Relaxed structures: AgAuCuSbTe4

In AgAuCuSbTe4, every Te atom was replaced by S or Se. Each began in the structure of AgAuCuSbTe4, and the atoms and the lattice relaxed within its symmetry.

AgAuCuSbTe4 (P222), relaxed in PBEsol (our DFT code):
{"group": "P222", "cell": {"a": 5.861, "b": 5.895, "c": 5.956}, "sites": [["Ag", "1g", 0, 0.5, 0.5], ["Au", "1e", 0.5, 0.5, 0], ["Cu", "1a", 0, 0, 0], ["Sb", "1c", 0, 0.5, 0], ["Te", "4u", 0.2912, 0.1845, 0.7154]]}

AgAuCuSbTe4 (P222), relaxed in PBEsol+D3(BJ) (GPAW):
{"group": "P222", "cell": {"a": 5.776, "b": 5.797, "c": 5.815}, "sites": [["Ag", "1g", 0, 0.5, 0.5], ["Au", "1e", 0.5, 0.5, 0], ["Cu", "1a", 0, 0, 0], ["Sb", "1c", 0, 0.5, 0], ["Te", "4u", 0.2944, 0.181, 0.7091]]}

AgAuCuSbS4 (P222), unstable to distortion according to a learned potential, relaxed in r2SCAN (our DFT code):
{"group": "P222", "cell": {"a": 5.562, "b": 6.306, "c": 6.469}, "sites": [["Ag", "1d", 0, 0, 0.5], ["Au", "1c", 0, 0.5, 0], ["Cu", "1b", 0.5, 0, 0], ["S", "4u", 0.2445, 0.2163, 0.7869], ["Sb", "1a", 0, 0, 0]]}

AgAuCuSbS4 (P222), unstable to distortion according to a learned potential, relaxed in HSE06 (our DFT code):
{"group": "P222", "cell": {"a": 5.856, "b": 6.308, "c": 6.505}, "sites": [["Ag", "1d", 0, 0, 0.5], ["Au", "1c", 0, 0.5, 0], ["Cu", "1b", 0.5, 0, 0], ["S", "4u", 0.236, 0.2114, 0.7932], ["Sb", "1a", 0, 0, 0]]}

AgAuCuSbSe4 (P222), unstable to distortion according to a learned potential, relaxed in PBEsol+D3(BJ) (GPAW):
{"group": "P222", "cell": {"a": 5.433, "b": 5.488, "c": 5.529}, "sites": [["Ag", "1d", 0, 0, 0.5], ["Au", "1c", 0, 0.5, 0], ["Cu", "1b", 0.5, 0, 0], ["Sb", "1a", 0, 0, 0], ["Se", "4u", 0.3273, 0.2965, 0.7074]]}

AgAuCuSbSe4 (P222), unstable to distortion according to a learned potential, relaxed in r2SCAN (our DFT code):
{"group": "P222", "cell": {"a": 5.623, "b": 5.626, "c": 5.921}, "sites": [["Ag", "1g", 0, 0.5, 0.5], ["Au", "1e", 0.5, 0.5, 0], ["Cu", "1a", 0, 0, 0], ["Sb", "1c", 0, 0.5, 0], ["Se", "4u", 0.2813, 0.189, 0.7311]]}

AgAuCuSbSe4 (P222), held on the lattice of AgAuCuSbTe4, relaxed in PBEsol (our DFT code):
{"group": "P222", "cell": {"a": 5.861, "b": 5.895, "c": 5.956}, "sites": [["Ag", "1g", 0, 0.5, 0.5], ["Au", "1e", 0.5, 0.5, 0], ["Cu", "1a", 0, 0, 0], ["Sb", "1c", 0, 0.5, 0], ["Se", "4u", 0.2631, 0.2052, 0.7433]]}

AgAuCuSbSe4 (P222), held on the lattice of AgAuCuSbTe4, relaxed in r2SCAN (our DFT code):
{"group": "P222", "cell": {"a": 5.924, "b": 5.974, "c": 6.176}, "sites": [["Ag", "1g", 0, 0.5, 0.5], ["Au", "1e", 0.5, 0.5, 0], ["Cu", "1a", 0, 0, 0], ["Sb", "1c", 0, 0.5, 0], ["Se", "4u", 0.2468, 0.2214, 0.7565]]}

AgAuCuSbSe4 (P222), held on the lattice of AgAuCuSbTe4, relaxed in HSE06 (our DFT code):
{"group": "P222", "cell": {"a": 5.896, "b": 5.953, "c": 6.19}, "sites": [["Ag", "1g", 0, 0.5, 0.5], ["Au", "1e", 0.5, 0.5, 0], ["Cu", "1a", 0, 0, 0], ["Sb", "1c", 0, 0.5, 0], ["Se", "4u", 0.2353, 0.2364, 0.7647]]}
